Relaxed point defects in CsPmTe2 (R-3m)

Each is one defect in a periodic cell, named by the atoms that it adds and removes. Nearby atoms may have rearranged, and its site needn't be the most stable one. Unless it was free, the lattice is the bulk crystal's, which may come from another functional.

One interstitial H atom (Cs12HPm12Te24, charge +1), loosely relaxed in HSE06:
49
Lattice="-9.19 2.6529 -8.877 -2.2975 -9.2853 -8.877 -11.4876 1.3265 8.877" pbc="T T T"
Pm -11.442 -3.85 -13.434
Te -6.938 -6.645 -11.625
Te -13.739 -2.688 -11.62
Te -9.204 -2.648 -11.614
Te -11.676 -6.578 -11.528
Cs -18.367 -5.291 -8.918
Cs -4.614 -5.308 -8.898
Cs -11.48 -1.319 -8.892
Cs -13.877 -5.26 -8.769
Cs -9.176 -5.275 -8.841
Te -9.191 -7.956 -6.17
Te -20.68 -3.977 -6.172
Te -11.493 -3.968 -6.165
Te -6.88 -3.967 -6.156
Te -13.854 -0.034 -6.209
Te -4.56 -7.967 -6.137
Te -16.109 -3.972 -6.147
Te -9.187 0.035 -6.15
Pm -11.614 1.245 -4.553
Pm -6.745 1.276 -4.619
Pm -11.479 -6.621 -4.452
Pm -6.889 -6.632 -4.462
Pm -9.192 -2.648 -4.46
Pm -16.056 -6.618 -4.426
Pm -13.802 -2.667 -4.441
Pm -4.591 -2.656 -4.429
Pm -18.377 -2.639 -4.433
Pm -16.106 1.334 -4.443
Te -11.482 -1.314 -2.753
Te -13.76 2.651 -2.752
Te -13.78 -5.298 -2.721
Te -9.178 -5.294 -2.743
Te -16.084 -1.319 -2.725
Te -6.895 -1.252 -2.746
Te -2.301 -1.321 -2.73
Te -18.374 2.668 -2.724
H -8.132 1.538 -2.518
Cs -13.755 0.01 -0.058
Cs -13.785 -7.952 -0.024
Cs -11.478 -3.97 -0.033
Cs -6.916 -3.975 -0.033
Cs -18.387 -0.001 -0.026
Cs -4.584 0.017 -0.009
Cs -9.225 -0.049 0.074
Te -9.199 -2.657 2.719
Te -13.783 -2.591 2.68
Te -16.013 1.295 2.661
Te -11.494 1.337 2.72
Pm -11.47 -1.298 4.443

One interstitial H atom (Cs12HPm12Te24, atomic moments summing to 0.5 μB), relaxed in HSE06:
49
Lattice="-9.19 2.6529 -8.877 -2.2975 -9.2853 -8.877 -11.4876 1.3265 8.877" pbc="T T T"
Pm -11.488 -3.922 -13.383
Te -11.651 -6.559 -11.593
Te -6.85 -6.59 -11.607
Te -13.779 -2.65 -11.626
Te -9.205 -2.642 -11.618
H -9.883 -7.562 -11.133
Cs -18.405 -5.309 -8.888
Cs -13.857 -5.268 -8.854
Cs -9.205 -5.331 -8.921
Cs -11.491 -1.317 -8.899
Cs -6.905 -1.32 -8.886
Te -9.198 -7.955 -6.177
Te -4.599 -7.963 -6.185
Te -20.693 -3.986 -6.151
Te -16.104 -3.971 -6.175
Te -11.508 -3.981 -6.188
Te -6.907 -3.985 -6.192
Te -13.825 -0.007 -6.2
Te -9.196 0.007 -6.163
Pm -16.1 -6.626 -4.457
Pm -11.499 -6.628 -4.466
Pm -6.897 -6.63 -4.465
Pm -13.803 -2.658 -4.456
Pm -9.206 -2.66 -4.472
Pm -18.393 -2.64 -4.457
Pm -4.615 -2.641 -4.465
Pm -16.101 1.334 -4.46
Pm -11.544 1.29 -4.513
Pm -6.92 1.33 -4.353
Te -13.793 2.654 -2.751
Te -13.786 -5.302 -2.742
Te -9.199 -5.313 -2.748
Te -6.914 -1.396 -2.74
Te -16.09 -1.312 -2.741
Te -11.504 -1.324 -2.746
Te -2.308 -1.322 -2.742
Te -18.391 2.66 -2.74
Cs -16.081 -3.97 -0.023
Cs -11.489 -3.981 -0.024
Cs -6.914 -3.998 -0.027
Cs -13.804 0.023 -0.021
Cs -9.182 0.014 -0.038
Cs -4.635 0.025 -0.049
Te -13.794 -2.625 2.678
Te -9.203 -2.641 2.693
Te -16.111 1.345 2.731
Te -11.497 1.331 2.694
Pm -11.492 -1.31 4.417
Cs -11.495 1.325 8.863

One interstitial H atom (Cs12HPm12Te24, charge -1), relaxed in HSE06:
49
Lattice="-9.19 2.6529 -8.877 -2.2975 -9.2853 -8.877 -11.4876 1.3265 8.877" pbc="T T T"
Pm -11.481 -3.97 -13.348
Te -6.974 -6.683 -11.613
Te -13.785 -2.654 -11.627
Te -9.18 -2.629 -11.622
Te -11.466 -6.467 -11.475
Cs -18.376 -5.309 -8.915
Cs -4.63 -5.33 -8.871
Cs -11.551 -1.363 -8.946
Cs -13.79 -5.266 -8.848
Cs -9.148 -5.24 -8.833
Cs -16.047 -1.352 -8.848
Te -9.191 -0.003 -6.554
Te -9.172 -7.951 -6.167
Te -16.12 -4.003 -6.165
Te -4.554 -8.02 -6.115
Te -20.712 -4.067 -6.123
Te -11.437 -3.903 -6.124
Te -6.924 -3.921 -6.113
Te -13.691 0.002 -6.119
Pm -13.794 -2.662 -4.467
Pm -4.58 -2.657 -4.475
Pm -16.144 -6.644 -4.439
Pm -11.452 -6.566 -4.444
Pm -6.878 -6.63 -4.436
Pm -18.42 -2.706 -4.438
Pm -9.177 -2.306 -4.361
Pm -7.191 1.147 -4.357
Pm -11.181 1.161 -4.36
Pm -16.007 1.322 -4.442
H -9.188 -0.002 -3.804
Te -9.167 -5.209 -2.752
Te -18.34 2.676 -2.76
Te -13.805 -5.307 -2.745
Te -16.092 -1.346 -2.746
Te -2.268 -1.333 -2.746
Te -13.689 2.617 -2.746
Te -11.626 -1.409 -2.603
Te -6.735 -1.4 -2.598
Cs -13.77 -7.888 -0.071
Cs -18.312 -0.024 -0.072
Cs -11.473 -4.057 0.023
Cs -13.842 0.044 0.023
Cs -9.185 -0.004 -0.014
Cs -4.515 0.001 0.042
Te -9.158 -2.669 2.715
Te -13.752 -2.638 2.69
Te -11.483 1.357 2.715
Te -16.167 1.339 2.752
Pm -11.45 -1.308 4.411

One interstitial Cu atom (Cs3CuPm3Te6), relaxed in r2SCAN+rVV10 with the lattice free:
13
Lattice="6.8675 3.9668 -0.0012 -13.7351 0 0 -13.7351 -10.5812 9.0055" pbc="T T T"
Cs -13.705 -0.02 0.071
Cs -9.181 -0.02 0.071
Te -13.668 -2.685 2.781
Te -9.217 -2.685 2.781
Te -4.575 -2.566 2.775
Cu -11.443 -3.962 3.469
Pm -13.812 -5.353 4.633
Pm -9.074 -5.353 4.633
Pm -18.31 -5.178 4.628
Te -11.443 -3.96 6.3
Te -16.005 -3.987 6.394
Te -6.881 -3.987 6.394
Cs -11.443 -6.572 8.933
